Relaxed structures: In0.8125Al0.1875P/In0.875Al0.0625Ga0.0625P on InP(001)

Each layer is strained to the substrate's lattice, and an alloy is one quasirandom cell.

A superlattice of the two layers (Al7GaIn40P48), relaxed in r2SCAN:
96
Lattice="8.3226 0 0 0 8.3226 0 0 0 34.4212" pbc="T T T"
Al 4.177 4.181 0.728
In 8.302 4.179 0.713
In 4.179 8.307 0.719
In 8.299 8.305 0.715
P 2.18 4.165 2.032
P 2.086 0.002 2.147
P 6.139 4.266 2.121
P 6.227 8.22 2.235
In 2.119 2.12 3.549
In 6.205 2.116 3.546
Al 6.207 6.208 3.548
In 2.115 6.207 3.551
P 0.001 2.088 4.949
P 8.219 6.228 4.86
P 4.265 6.138 4.977
P 4.163 2.183 5.067
Al 4.18 4.178 6.377
In 8.306 4.18 6.376
In 4.177 8.302 6.381
In 8.303 8.299 6.377
P 2.185 4.175 7.716
P 6.137 4.161 7.745
P 2.088 8.316 7.833
P 6.231 0.001 7.863
In 2.119 2.121 9.265
In 6.207 2.119 9.272
In 2.117 6.208 9.259
In 6.204 6.205 9.266
P 8.315 2.088 10.7
P 0 6.233 10.67
P 4.173 2.184 10.814
P 4.16 6.14 10.785
Al 4.177 4.18 12.147
In 8.301 4.177 12.151
In 4.178 8.306 12.156
In 8.298 8.304 12.16
P 2.185 4.164 13.458
P 6.132 4.266 13.548
P 2.088 0.001 13.588
P 6.223 8.22 13.676
In 2.125 2.126 14.982
In 6.199 2.121 14.979
In 2.12 6.2 14.985
Al 6.201 6.201 14.981
P 8.219 6.213 16.281
P 0 2.101 16.37
P 4.265 6.132 16.42
P 4.163 2.186 16.51
Al 4.18 4.177 17.831
In 8.305 4.179 17.819
In 4.177 8.302 17.818
In 8.304 8.299 17.768
P 2.18 4.173 19.171
P 6.141 4.16 19.201
P 2.067 8.314 19.241
P 6.255 0.001 19.27
In 2.095 2.097 20.698
In 6.23 2.097 20.705
In 2.094 6.227 20.691
In 6.229 6.226 20.697
P 0.001 6.233 22.145
P 4.173 2.078 22.199
P 8.314 2.088 22.176
P 4.161 6.244 22.167
In 4.183 4.18 23.645
In 8.302 4.179 23.64
In 8.302 8.302 23.648
In 4.181 8.303 23.652
P 2.089 0 25.09
P 2.079 4.161 25.065
P 6.245 4.263 25.153
P 6.231 8.219 25.177
In 2.1 2.094 26.535
In 6.227 2.093 26.534
In 2.098 6.228 26.536
Ga 6.23 6.226 26.536
P 4.264 6.145 27.943
P 8.223 6.251 27.874
P 0.002 2.067 27.96
P 4.164 2.18 28.03
Al 4.183 4.178 29.343
In 8.307 4.18 29.357
In 4.18 8.305 29.357
In 8.303 8.3 29.403
P 2.191 4.177 30.691
P 6.135 4.162 30.722
P 2.103 8.317 30.829
P 6.218 0.002 30.862
In 2.125 6.203 32.246
In 2.127 2.127 32.251
In 6.201 2.126 32.26
In 6.199 6.2 32.253
P 0.001 6.231 33.649
P 8.316 2.092 33.679
P 4.174 2.191 33.808
P 4.161 6.134 33.779
